Relaxed structures from a DFT study of an O vacancy in amorphous Ga-Zn oxide (Ga:Zn = 1:1)

They can include metastable forms and reference structures, such as a clean host or a free molecule. Learned potentials proposed many of the starting structures, and made any amorphous part.

A periodic cell (Ga36O89Zn36), relaxed in r2SCAN:
161
Lattice="12.7133 0 0 0 12.7133 0 0 0 12.7133" pbc="T T T"
Zn 3.695 8.989 0.04
O 2.886 1.496 0.13
Zn 2.672 12.144 0.109
Ga 6.966 9.362 0.244
O 9.623 3.598 0.439
Ga 4.378 6.045 0.394
O 5.266 9.847 0.64
O 8.092 10.774 0.595
O 12.541 9.113 0.709
Zn 4.955 1.791 0.842
Ga 1.134 1.986 0.81
O 2.925 4.95 0.821
O 0.371 6.431 0.785
O 5.811 12.644 1.012
O 6.98 2.558 1.093
Ga 7.711 12.516 1.144
Zn 12.527 12.604 1.136
O 7.569 7.973 1.281
O 10.86 11.527 1.391
Ga 6.291 4.201 1.506
O 3.01 7.998 1.614
Zn 9.383 8.319 1.676
Zn 9.539 4.922 1.815
Zn 1.158 7.923 1.77
Ga 5.021 11.162 1.923
O 3.203 11.4 1.875
O 10.389 6.659 2.009
O 5.154 6.292 2.126
O 4.74 3.294 2.204
O 1.584 3.006 2.339
Ga 11.83 9.962 2.257
Ga 3 4.156 2.637
O 7.566 4.93 2.646
O 0.309 11.293 2.606
Zn 6.972 6.842 2.68
O 8.25 0.038 2.855
O 10.104 9.573 3.019
Ga 3.816 7.218 3.058
Zn 9.906 11.806 3.183
O 12.63 8.352 3.279
O 6.095 10.757 3.326
Ga 1.965 11.336 3.289
O 9.886 3.95 3.477
Ga 11.507 6.851 3.461
O 2.778 5.778 3.588
Zn 1.014 1.75 3.724
O 12.494 5.333 3.765
Ga 5.098 2.435 3.881
O 4.993 0.65 4.049
Zn 6.744 12.459 4.074
O 1.96 0.216 4.159
Ga 8.189 3.785 4.164
O 4.534 8.356 4.281
O 2.056 9.785 4.31
O 3.54 3.255 4.413
Ga 11.466 3.963 4.393
O 7.622 7.674 4.395
Zn 6.332 9.206 4.367
O 12.148 2.312 4.556
O 6.767 2.703 4.551
Zn 9.51 8.687 4.689
Zn 1.374 5.6 4.883
O 10.566 12.223 4.925
O 10.761 7.266 5.101
Zn 0.485 8.898 5.143
Zn 3.49 0.273 5.288
Ga 3.546 9.566 5.313
Zn 10.811 1.272 5.556
O 8.176 4.947 5.639
O 9.151 2.453 5.743
Ga 7.476 6.616 5.93
O 3.955 11.228 5.89
O 0.917 7.093 6.119
O 7.096 12.422 6.069
Zn 7.42 1.651 6.2
Ga 3.008 3.282 6.166
O 1.428 4.145 6.155
O 11.181 4.537 6.239
O 9.514 9.798 6.222
O 6.297 9.548 6.299
Zn 11.158 10.997 6.261
Zn 11.61 6.472 6.628
O 2.974 1.531 6.738
Ga 9.456 4.008 6.695
O 5.701 6.586 6.684
O 0.002 9.961 6.657
Zn 8.219 11.069 6.819
Zn 5.581 11.375 6.844
O 3.499 8.52 6.903
Zn 12.675 3.422 7.209
O 4.456 3.794 7.232
Ga 5.352 8.358 7.306
O 11.461 1.917 7.354
O 8.398 7.024 7.429
Ga 2.156 7.364 7.462
Ga 4.905 5.416 7.911
Zn 9.117 8.704 7.86
O 6.858 2.236 7.97
O 10.782 11.863 8.088
Zn 4.989 2.211 8.246
Zn 0.993 10.32 8.246
O 3.13 6.003 8.345
Zn 2.24 1.041 8.409
O 8.995 4.148 8.448
O 11.649 6.305 8.593
O 8.188 10.281 8.605
Ga 10.86 0.896 8.722
O 5.219 10.999 8.707
Zn 7.828 5.803 8.843
O 1.258 8.263 8.801
O 0.993 3.677 8.914
O 2.09 11.786 8.856
O 5.796 8.457 9.045
O 10.626 8.894 9.1
Ga 8.147 2.655 9.203
O 4.088 0.951 9.314
Ga 12.173 7.919 9.319
O 9.113 1.08 9.447
O 5.979 5.473 9.437
Ga 2.405 4.683 9.538
Ga 10.83 10.677 9.484
Ga 3.82 11.777 9.548
Ga 6.676 10.108 9.631
Ga 10.644 5.395 9.948
O 12.631 10.606 10.023
O 11.968 1.043 10.161
O 3.775 3.64 10.212
O 11.174 3.633 10.238
O 9.052 6.327 10.177
O 1.717 1.52 10.3
Ga 0.133 2.708 10.293
Zn 5.717 7.259 10.513
Zn 0.676 12.453 10.491
Zn 2.032 7.624 10.735
O 6.972 11.704 10.684
Ga 8.594 12.533 10.748
O 7.603 3.217 10.848
O 1.786 5.75 10.908
O 9.959 11.34 10.935
Ga 3.452 1.895 10.972
Zn 5.699 3.855 10.952
Zn 8.931 7.897 11.146
O 12.629 8.104 11.085
O 7.158 8.786 11.177
O 3.91 11.806 11.369
O 2.295 9.308 11.53
O 5.222 1.883 11.618
Zn 5.633 12.648 11.636
O 11.195 5.838 11.702
O 4.294 7.28 11.775
Ga 0.552 9.871 11.759
O 0.499 3.431 12.248
Zn 11.2 3.953 12.216
O 0.833 11.671 12.312
O 8.468 0.741 12.388
Ga 8.238 2.602 12.485
O 10.104 8.546 12.506
O 5.78 4.927 12.603
Ga 1.315 5.146 12.607
Ga 11.697 7.384 12.578
Zn 9.954 10.575 12.701

A periodic cell (Ga36O89Zn36), relaxed in HSE06:
161
Lattice="12.7133 0 0 0 12.7133 0 0 0 12.7133" pbc="T T T"
O 2.884 1.503 0.119
Zn 3.693 8.953 0.06
Zn 2.675 12.152 0.111
Ga 6.958 9.354 0.246
O 9.628 3.586 0.431
Ga 4.398 6.024 0.404
O 5.262 9.843 0.634
O 8.082 10.765 0.588
O 12.536 9.12 0.697
Zn 4.949 1.778 0.838
Ga 1.146 2.001 0.806
O 2.929 4.958 0.831
O 0.372 6.44 0.772
O 5.81 12.632 1.006
O 6.993 2.538 1.084
Ga 7.707 12.505 1.135
Zn 12.517 12.599 1.134
O 7.569 7.964 1.273
O 10.854 11.519 1.392
Ga 6.308 4.168 1.507
O 2.994 8.021 1.651
Zn 9.386 8.296 1.677
Zn 9.539 4.894 1.826
Zn 1.145 7.925 1.772
Ga 5.015 11.154 1.913
O 3.203 11.41 1.88
O 10.366 6.636 2.044
O 5.146 6.303 2.132
O 4.752 3.286 2.203
O 1.605 3.003 2.341
Ga 11.822 9.96 2.25
Ga 3.014 4.156 2.642
O 7.559 4.916 2.648
O 0.305 11.282 2.6
Zn 6.97 6.83 2.673
O 8.238 0.019 2.844
O 10.107 9.559 3.01
Ga 3.809 7.214 3.064
Zn 9.908 11.823 3.184
O 12.618 8.35 3.277
O 6.076 10.742 3.319
Ga 1.956 11.334 3.284
O 9.877 3.932 3.491
Ga 11.498 6.854 3.471
O 2.78 5.772 3.591
Zn 0.996 1.742 3.704
O 12.479 5.337 3.783
Ga 5.111 2.44 3.882
O 4.993 0.663 4.04
Zn 6.728 12.44 4.063
O 1.946 0.212 4.156
Ga 8.182 3.79 4.174
O 4.518 8.346 4.294
O 2.055 9.791 4.309
O 3.573 3.279 4.417
Ga 11.455 3.965 4.401
O 7.607 7.667 4.398
Zn 6.309 9.197 4.374
O 12.142 2.32 4.544
O 6.774 2.702 4.555
Zn 9.513 8.687 4.687
Zn 1.372 5.59 4.883
O 10.589 12.23 4.917
O 10.766 7.273 5.111
Zn 0.49 8.9 5.141
Zn 3.485 0.275 5.268
Ga 3.539 9.567 5.311
Zn 10.822 1.277 5.556
O 8.174 4.952 5.643
O 9.153 2.449 5.757
Ga 7.467 6.618 5.934
O 3.951 11.229 5.871
O 1.439 4.127 6.147
O 0.928 7.088 6.123
O 7.088 12.41 6.056
Zn 7.43 1.632 6.198
Ga 3.03 3.292 6.161
O 11.172 4.534 6.244
O 9.508 9.806 6.212
O 6.285 9.548 6.305
Zn 11.151 11.004 6.27
Zn 11.621 6.464 6.626
O 0.014 9.98 6.642
O 3.036 1.544 6.744
Ga 9.447 4.003 6.695
O 5.698 6.595 6.698
Zn 8.192 11.046 6.814
Zn 5.563 11.375 6.84
O 3.496 8.525 6.9
Zn 12.682 3.426 7.212
O 4.455 3.815 7.243
Ga 5.344 8.363 7.313
O 11.481 1.91 7.359
O 8.376 7.036 7.432
Ga 2.162 7.368 7.462
Ga 4.907 5.428 7.925
Zn 9.126 8.709 7.854
O 6.849 2.191 7.969
O 10.795 11.876 8.099
Zn 4.976 2.192 8.2
Zn 0.996 10.337 8.234
Zn 2.252 1.037 8.399
O 8.963 4.123 8.436
O 3.129 6.011 8.351
O 11.656 6.321 8.599
O 8.169 10.269 8.598
Ga 10.865 0.905 8.727
O 5.221 11.031 8.709
Zn 7.845 5.794 8.845
O 1.264 8.269 8.794
O 2.098 11.797 8.842
O 1 3.693 8.919
O 10.664 8.925 9.046
O 5.747 8.488 9.059
Ga 8.129 2.634 9.197
O 4.085 0.963 9.32
Ga 12.181 7.938 9.303
O 9.117 1.077 9.45
O 5.984 5.494 9.439
Ga 2.411 4.692 9.547
Ga 10.852 10.688 9.485
Ga 3.818 11.793 9.547
Ga 6.665 10.115 9.625
Ga 10.674 5.42 9.962
O 12.646 10.619 10.027
O 11.969 1.064 10.163
O 3.771 3.653 10.23
O 11.193 3.66 10.236
O 9.073 6.327 10.171
O 1.717 1.533 10.291
Ga 0.141 2.722 10.29
Zn 5.708 7.271 10.515
Zn 0.672 12.472 10.498
Zn 2.017 7.636 10.72
O 6.976 11.698 10.683
Ga 8.598 12.523 10.742
O 7.6 3.192 10.845
O 1.794 5.759 10.915
O 9.96 11.33 10.928
Ga 3.451 1.903 10.966
Zn 5.702 3.845 10.968
O 12.626 8.122 11.069
Zn 8.897 7.853 11.202
O 7.149 8.77 11.184
O 3.903 11.816 11.362
O 2.296 9.299 11.549
O 5.216 1.879 11.619
Zn 5.631 12.645 11.629
O 11.194 5.852 11.714
O 4.306 7.263 11.8
Ga 0.566 9.883 11.759
Zn 11.204 3.961 12.212
O 0.507 3.445 12.252
O 0.837 11.68 12.31
O 8.471 0.726 12.383
Ga 8.249 2.585 12.477
O 10.107 8.533 12.514
O 5.795 4.912 12.621
Ga 1.327 5.156 12.609
Ga 11.713 7.402 12.561
Zn 9.943 10.571 12.699
